Relaxed surfaces of Hf9C8Hg5 (C2/m)

Miller indices refer to the conventional cell with roughly a = 5.7 Å, b = 3.3 Å, c = 36.8 Å, beta = 95.0°. A slab's termination, or an adsorbate's site, needn't be the most stable one. Unless it was free, the lattice is the bulk crystal's, which may come from another functional.

A (001) slab (8 C, 9 Hf and 5 Hg atoms), relaxed in r2SCAN with the first 18 atoms held:
22
Lattice="3.2973 0 0 1.6487 2.8548 0 0 0 49.2132" pbc="T T F"
Hg 3.297 0.001 13.138
Hf 1.649 0.952 15.474
C 3.297 1.903 16.615
Hf 0 0 18.078
C 1.649 0.952 19.341
Hf 3.297 1.903 20.711
C 0 0 22.024
Hf 1.649 0.952 23.367
C 3.297 1.903 24.697
Hf 0 0 26.032
C 1.649 0.952 27.368
Hf 3.297 1.903 28.698
C 0 0 30.041
Hf 1.649 0.952 31.353
C 3.297 1.903 32.724
Hf 0 0 33.987
C 1.649 0.952 35.45
Hf 3.297 1.902 36.591
Hg 3.297 1.188 7.402
Hg 3.297 0.347 10.334
Hg 0 0 38.931
Hg 3.297 0.005 41.822

A (001) slab (16 C, 18 Hf and 10 Hg atoms), relaxed in r2SCAN:
44
Lattice="3.2973 0 0 0 5.7096 0 0 0 52.0649" pbc="T T F"
Hg 0 1.794 7.737
Hg 0 0.055 10.303
Hg 1.649 3.085 10.269
Hg 1.649 2.858 13.132
Hg 0 5.699 13.157
Hf 1.649 0.954 15.483
Hf 0 3.804 15.472
C 0 1.903 16.616
C 1.649 4.757 16.613
Hf 1.649 2.856 18.077
Hf 0 5.707 18.079
C 1.649 0.951 19.344
C 0 3.806 19.343
Hf 0 1.903 20.709
Hf 1.649 4.758 20.711
C 1.649 2.855 22.026
C 0 5.709 22.026
Hf 1.649 0.952 23.366
Hf 0 3.806 23.366
C 0 1.903 24.697
C 1.649 4.758 24.698
Hf 0 0 26.032
Hf 1.649 2.855 26.033
C 1.649 0.952 27.368
C 0 3.806 27.367
Hf 0 1.903 28.699
Hf 1.649 4.759 28.699
C 0 0 30.039
C 1.649 2.855 30.039
Hf 1.649 0.952 31.356
Hf 0 3.806 31.354
C 0 1.904 32.721
C 1.649 4.759 32.721
Hf 1.649 2.857 33.986
Hf 0 5.708 33.988
C 1.649 0.952 35.449
C 0 3.807 35.451
Hf 0 1.901 36.581
Hf 1.649 4.76 36.593
Hg 1.649 2.865 38.908
Hg 0 5.706 38.933
Hg 1.649 2.8 41.762
Hg 0 5.48 41.795
Hg 1.649 1.061 44.328
